Relaxed surfaces of InNNi3 (Pm-3m)

Miller indices refer to the conventional cell with roughly a = 3.8 Å. A slab's termination, or an adsorbate's site, needn't be the most stable one. Unless it was free, the lattice is the bulk crystal's, which may come from another functional.

A (100) slab with H added as an adsorbate (1 H, 4 In, 4 N and 12 Ni atoms), relaxed in r2SCAN with the first 10 atoms held:
21
Lattice="3.8373 3.8373 0 -3.8373 3.8373 0 0 0 20.096" pbc="T T F"
In 0 0 5.689
In 0 3.837 5.689
Ni -1.919 1.919 6.018
Ni 1.919 1.919 6.018
N -1.919 1.919 7.839
Ni 0 1.919 7.839
N 1.919 1.919 7.839
Ni -1.919 3.837 7.839
Ni 1.919 3.837 7.839
Ni 0 5.756 7.839
Ni -1.919 1.919 9.74
Ni 1.919 1.919 9.688
In 0 0 9.781
In 0 3.837 9.781
Ni -0.013 1.919 11.601
Ni -1.919 3.824 11.601
Ni 1.919 3.85 11.601
Ni 0.013 5.756 11.601
N -1.919 1.919 11.661
N 1.919 1.919 12.085
H 1.919 1.919 13.112

A (100) slab with H added as an adsorbate (1 H, 4 In, 4 N and 12 Ni atoms), relaxed in r2SCAN with the first 10 atoms held:
21
Lattice="3.8373 3.8373 0 -3.8373 3.8373 0 0 0 20.096" pbc="T T F"
N -1.919 1.919 5.914
N 1.919 1.919 5.914
Ni 0 1.919 6.013
Ni -1.919 3.837 6.013
Ni 1.919 3.837 6.013
Ni 0 5.756 6.013
In 0 0 7.839
Ni -1.919 1.919 7.839
Ni 1.919 1.919 7.839
In 0 3.837 7.839
N -1.919 1.919 9.743
Ni 0.004 1.919 9.757
N 1.919 1.919 9.766
Ni -1.919 3.841 9.757
Ni 1.919 3.833 9.757
Ni -0.004 5.756 9.757
Ni -1.919 1.919 11.555
Ni 1.919 1.919 11.675
In 0 0 11.875
In 0 3.837 11.875
H 1.919 1.919 13.158

A (100) slab with H added as an adsorbate (1 H, 4 In, 4 N and 12 Ni atoms), relaxed in r2SCAN with the first 10 atoms held:
21
Lattice="3.8373 3.8373 0 -3.8373 3.8373 0 0 0 20.096" pbc="T T F"
In 0 0 5.689
In 0 3.837 5.689
Ni -1.919 1.919 6.018
Ni 1.919 1.919 6.018
N -1.919 1.919 7.839
Ni 0 1.919 7.839
N 1.919 1.919 7.839
Ni -1.919 3.837 7.839
Ni 1.919 3.837 7.839
Ni 0 5.756 7.839
In 0 0 9.662
Ni -1.919 1.919 9.782
Ni 1.919 1.919 9.782
In 0 3.837 9.831
Ni 0 1.81 11.657
N -1.919 1.919 11.686
N 1.919 1.919 11.686
Ni -2.027 3.837 11.657
Ni 2.027 3.837 11.657
Ni 0 5.864 11.657
H 0 0 12.106

A (100) slab (4 In, 4 N and 12 Ni atoms), relaxed in r2SCAN with the first 10 atoms held:
20
Lattice="3.8373 3.8373 0 -3.8373 3.8373 0 0 0 20.096" pbc="T T F"
In 0 0 5.689
In 0 3.837 5.689
Ni -1.919 1.919 6.018
Ni 1.919 1.919 6.018
N -1.919 1.919 7.839
Ni 0 1.919 7.839
N 1.919 1.919 7.839
Ni -1.919 3.837 7.839
Ni 1.919 3.837 7.839
Ni 0 5.756 7.839
In 0 0 9.766
Ni -1.919 1.919 9.755
Ni 1.919 1.919 9.756
In 0 3.837 9.766
Ni 0 1.919 11.588
Ni -1.919 3.837 11.588
Ni 1.919 3.837 11.588
Ni 0 5.756 11.588
N -1.919 1.919 11.682
N 1.919 1.919 11.682
